Relaxed structures: I4/mcm Fe2B(101) on P-3m1 La2O2Se(01-11)

2 cells of Fe2B(101) on 1 of La2O2Se(01-11), with [1-1-1] along [2-1-10]; the film is strained by −0.9% and −2.4% in the plane and +1.8% along its normal. The learned potential PET-MAD placed the film on the substrate, for up to three pairs of terminations. DFT then relaxed up to 6 Å on each side of the interface, with the rest of the substrate held and the rest of the film rigid, and the same atoms of each slab alone.

The slab of P-3m1 La2O2Se(01-11) alone (12 La, 12 O and 6 Se atoms), relaxed in r2SCAN+rVV10:
30
Lattice="4.074 0 0 2.037 7.9754 0 0 0 30.24" pbc="T T F"
O 4.071 3.3 6.588
La 2.031 2.239 7.112
Se 2.035 7.755 7.073
La 4.072 5.404 7.498
O 2.037 4.385 8.266
O 2.035 1.717 9.456
La 4.07 0.635 10.208
Se 4.072 6.25 10.403
La 2.036 3.863 10.57
O 4.074 2.789 11.294
O 4.074 0.161 12.62
La 4.074 7.051 13.396
Se 2.037 4.683 13.539
La 4.074 2.314 13.682
O 2.037 1.228 14.458
O 4.074 6.576 15.784
La 2.037 5.49 16.56
Se 4.074 3.122 16.703
La 2.037 0.753 16.846
O 2.037 7.643 17.622
O 2.038 5.037 18.947
La 4.075 3.946 19.691
Se 2.038 1.569 19.847
La 2.038 7.18 20.053
O 4.076 6.097 20.805
O 4.076 3.412 22
La 2.038 2.386 22.773
Se 4.076 0.042 23.184
La 4.076 5.56 23.152
O 2.04 4.496 23.679

The strained slab of I4/mcm Fe2B(101) alone (14 B and 28 Fe atoms), relaxed in r2SCAN+rVV10:
42
Lattice="4.074 0 0 2.037 7.9754 0 0 0 24" pbc="T T F"
Fe 3.338 0.817 6.853
Fe 2.32 4.804 6.853
B 1.305 1.31 7.214
B 4.36 5.298 7.214
Fe 4.344 3.219 7.291
Fe 3.325 7.206 7.291
Fe 2.308 2.695 8.412
Fe 5.363 6.683 8.412
B 2.241 0.543 8.706
B 1.222 4.53 8.706
Fe 4.29 1.064 9.015
Fe 3.272 5.051 9.015
Fe 4.35 3.175 10.086
Fe 3.332 7.163 10.086
B 2.323 3.696 10.386
B 5.378 7.684 10.386
Fe 2.307 1.573 10.624
Fe 5.363 5.561 10.624
Fe 0.291 1.032 11.747
Fe 3.346 5.02 11.747
B 3.345 2.888 12
B 2.326 6.876 12
Fe 1.311 3.415 12.274
Fe 4.367 7.402 12.274
Fe 2.345 1.547 13.379
Fe 5.4 5.534 13.379
B 4.386 2.073 13.654
B 3.367 6.061 13.654
Fe 3.373 3.932 13.928
Fe 2.355 7.919 13.928
Fe 1.347 3.387 15.033
Fe 4.402 7.375 15.033
B 1.353 1.258 15.307
B 4.408 5.245 15.307
Fe 3.394 1.784 15.581
Fe 2.375 5.772 15.581
Fe 3.409 3.904 16.686
Fe 2.39 7.891 16.686
B 2.394 0.443 16.961
B 1.375 4.43 16.961
Fe 1.381 2.301 17.235
Fe 4.437 6.289 17.235
